Relaxed structures: Al0.9375Ga0.0625As/Ge0.875Sn0.125 on Ge(110)

Each layer is strained to the substrate's lattice, and an alloy is one quasirandom cell.

A superlattice of the two layers (Al30As32Ga2Ge56Sn8), relaxed in r2SCAN:
128
Lattice="7.9903 0 0 0 11.3 0 0 0 32.5404" pbc="T T T"
Al 4 0 1.028
As 5.969 4.118 1.046
Al 3.993 5.56 1.002
As 2.018 9.85 1.049
Al 0.007 11.277 1.004
As 2.026 4.093 1.084
Al 0.006 5.463 1.135
As 5.988 9.926 1.193
Al 5.987 2.695 3.047
As 3.993 6.956 3.028
Al 2.004 8.38 3.03
As 0.015 1.317 3.063
As 3.987 1.309 3.095
Al 2.01 2.713 3.096
As 0.008 6.96 3.074
Al 5.992 8.36 3.07
As 5.996 4.147 5.03
Al 4.001 5.565 5.048
As 1.997 9.781 5.043
As 1.999 4.162 5.064
Al 7.989 5.567 5.08
As 5.998 9.78 5.065
Al 0.002 11.197 5.058
Al 3.997 11.185 5.074
Al 5.993 2.735 7.039
As 0.001 1.319 7.054
As 3.996 1.318 7.061
Al 2 2.734 7.052
As 0.003 6.968 7.081
As 3.995 6.966 7.06
Al 1.998 8.383 7.052
Ga 5.994 8.382 7.071
As 1.999 4.147 9.049
As 5.992 4.142 9.046
As 1.998 9.799 9.047
Al 3.998 5.559 9.066
Al 7.988 5.556 9.073
As 5.993 9.802 9.064
Al 0.001 11.213 9.062
Al 3.995 11.213 9.066
Al 1.998 2.734 11.043
Al 1.998 8.385 11.045
As -0.001 1.324 11.071
As 3.996 1.323 11.071
Al 5.992 2.736 11.05
As 3.996 6.972 11.072
As 7.988 6.974 11.07
Al 5.992 8.387 11.057
As 1.998 4.149 13.03
As 1.997 9.8 13.036
As 5.991 9.803 13.046
As 5.991 4.141 13.053
Al 3.997 5.556 13.078
Al 7.986 5.551 13.063
Al 0 11.207 13.076
Al 3.993 11.206 13.072
As 7.987 7.009 15.038
As 0.005 1.354 15.074
As 3.985 1.353 15.066
Al 1.996 2.795 15.064
Al 5.99 2.769 15.087
As 3.994 7.01 15.069
Al 1.993 8.436 15.066
Ga 5.992 8.439 15.085
Ge 1.992 4.298 17.01
Ge 5.991 4.264 17.045
Ge 1.989 9.903 17.039
Ge 5.993 9.899 17.021
Ge 7.975 0.009 17.147
Ge 4.01 5.678 17.147
Ge 7.968 5.687 17.107
Ge 4.003 11.292 17.125
Ge 4.018 1.519 19.043
Ge 2.002 2.852 18.96
Ge 1.995 8.512 19.044
Ge 7.959 1.527 19.085
Ge 5.976 2.964 19.105
Ge 4.025 7.162 19.115
Ge 7.95 7.167 19.056
Ge 5.985 8.628 19.091
Ge 7.916 5.717 21.014
Ge 5.972 10.113 21.048
Ge 4.046 0.256 21.129
Sn 2.012 4.238 21.129
Ge 7.932 0.221 21.161
Ge 5.964 4.305 21.173
Ge 4.05 5.805 21.17
Sn 2.012 9.984 21.179
Sn 0.052 7.05 23.219
Sn 5.925 8.71 23.22
Ge 4.023 1.511 23.26
Ge 7.957 1.504 23.27
Ge 1.992 2.867 23.337
Ge 5.992 2.963 23.265
Ge 3.963 7.08 23.267
Ge 2.088 8.575 23.344
Ge 4.003 0.13 25.315
Ge 7.989 0.112 25.311
Ge 2.012 4.29 25.337
Ge 5.976 4.297 25.325
Ge 4.005 5.721 25.31
Ge 2.015 9.993 25.326
Ge 7.98 5.647 25.379
Ge 5.985 10.064 25.398
Ge 4.006 1.521 27.312
Ge 7.978 1.53 27.317
Ge 2.013 2.857 27.284
Ge 4.024 7.155 27.319
Ge 7.958 7.156 27.301
Ge 1.999 8.512 27.28
Ge 5.988 8.618 27.349
Ge 5.972 2.938 27.352
Ge 7.909 5.767 29.294
Ge 5.978 10.1 29.321
Ge 4.052 0.242 29.373
Ge 7.931 0.219 29.384
Sn 2.008 4.295 29.418
Ge 5.97 4.333 29.399
Ge 4.061 5.842 29.4
Sn 2.011 9.982 29.425
Ge 5.995 2.89 31.435
Ge 4.039 1.423 31.527
Ge 7.948 1.419 31.524
Ge 1.996 2.771 31.538
Ge 3.973 7.008 31.549
Ge 2.084 8.492 31.545
Sn 5.934 8.645 31.47
Sn 0.046 6.962 31.569
